Relaxed structures: P-3m1 TiTe2(0001) on P63/m Sr3GaN3(0001)

4 cells of TiTe2(0001) on 1 of Sr3GaN3(0001), with [2-1-10] along [11-20]; the film is strained by −0.2% and −0.2% in the plane and +0.4% along its normal. The learned potential PET-MAD placed the film on the substrate, for up to three pairs of terminations. DFT then relaxed up to 6 Å on each side of the interface, with the rest of the substrate held and the rest of the film rigid, and the same atoms of each slab alone.

The interface (9 Ga, 27 N, 27 Sr, 16 Te and 8 Ti atoms), relaxed in r2SCAN+rVV10:
87
Lattice="7.5487 0 0 -3.7743 6.5373 0 0 0 48" pbc="T T F"
Ga 3.77 2.177 6.637
N 2.725 0.563 6.801
N 5.687 2.08 6.804
Sr 0.81 2.263 6.787
N 2.894 3.886 6.804
Sr -2.224 4.703 6.789
Sr 1.408 6.108 6.785
Sr 2.437 0.483 9.437
Sr 5.912 1.869 9.437
N 0.778 2.618 9.412
Sr 2.974 4.186 9.437
Ga -0.002 4.359 9.401
N -1.901 4.553 9.411
N 1.117 5.906 9.412
N 2.675 0.616 12.129
N 5.677 2.008 12.129
Ga 3.774 2.179 12.129
Sr 0.797 2.339 12.129
N 2.971 3.913 12.129
Sr -2.147 4.678 12.129
Sr 1.35 6.058 12.129
Sr 2.424 0.479 14.829
Sr 5.922 1.86 14.829
N 0.804 2.625 14.829
Sr 2.977 4.199 14.829
Ga 0 4.358 14.829
N -1.903 4.529 14.829
N 1.099 5.921 14.829
N 2.675 0.616 17.53
N 5.677 2.008 17.53
Ga 3.774 2.179 17.53
Sr 0.797 2.339 17.53
N 2.971 3.913 17.53
Sr -2.147 4.678 17.53
Sr 1.35 6.058 17.53
Sr 2.424 0.479 20.23
Sr 5.922 1.86 20.23
N 0.804 2.625 20.23
Sr 2.977 4.199 20.23
Ga 0 4.358 20.23
N -1.903 4.529 20.23
N 1.099 5.921 20.23
N 2.675 0.616 22.931
N 5.677 2.008 22.931
Ga 3.774 2.179 22.931
Sr 0.797 2.339 22.931
N 2.971 3.913 22.931
Sr -2.147 4.678 22.931
Sr 1.35 6.058 22.931
Sr 2.436 0.482 25.613
Sr 5.915 1.869 25.613
N 0.788 2.62 25.641
Sr 2.974 4.189 25.612
N -1.899 4.547 25.641
N 1.113 5.911 25.641
Ga 0.001 4.359 25.658
N 2.746 0.585 28.183
N 5.673 2.085 28.181
N 2.91 3.87 28.18
Ga 3.776 2.181 28.298
Sr 0.788 2.291 28.335
Sr -2.182 4.713 28.332
Sr 1.401 6.074 28.333
Te 0.016 4.362 31.322
Te 1.921 1.075 31.381
Te 5.687 1.117 31.381
Te 3.766 4.361 31.382
Ti -0.002 2.164 33.077
Ti 3.793 2.177 33.082
Ti 1.941 5.443 33.079
Ti -1.876 5.483 33.08
Te 0.019 0.003 34.792
Te -1.853 3.271 34.764
Te 1.904 3.281 34.764
Te 0.014 6.531 34.765
Te 1.923 1.087 38.032
Te 5.697 1.087 38.032
Te 0.036 4.356 38.032
Te 3.81 4.356 38.032
Ti 0.032 2.165 39.743
Ti 3.807 2.165 39.743
Ti -1.855 5.434 39.743
Ti 1.92 5.434 39.743
Te -1.85 3.263 41.464
Te 1.924 3.263 41.464
Te -3.737 6.532 41.464
Te 0.037 6.532 41.464

The strained slab of P-3m1 TiTe2(0001) alone (16 Te and 8 Ti atoms), relaxed in r2SCAN+rVV10:
24
Lattice="7.5487 0 0 -3.7743 6.5373 0 0 0 23.04" pbc="T T F"
Te 1.909 1.096 6.474
Te 5.683 1.096 6.474
Te 0.021 4.364 6.474
Te 3.796 4.364 6.474
Ti 0.023 2.184 8.19
Ti 3.798 2.184 8.19
Ti -1.864 5.453 8.19
Ti 1.911 5.453 8.19
Te 0.025 0.004 9.884
Te 3.799 0.004 9.884
Te -1.863 3.273 9.884
Te 1.912 3.273 9.884
Te 1.923 1.1 13.097
Te 5.698 1.1 13.097
Te 0.036 4.369 13.097
Te 3.81 4.369 13.097
Ti 0.032 2.178 14.808
Ti 3.807 2.178 14.808
Ti -1.855 5.446 14.808
Ti 1.92 5.446 14.808
Te 0.037 0.008 16.529
Te 3.811 0.008 16.529
Te -1.85 3.276 16.529
Te 1.924 3.276 16.529
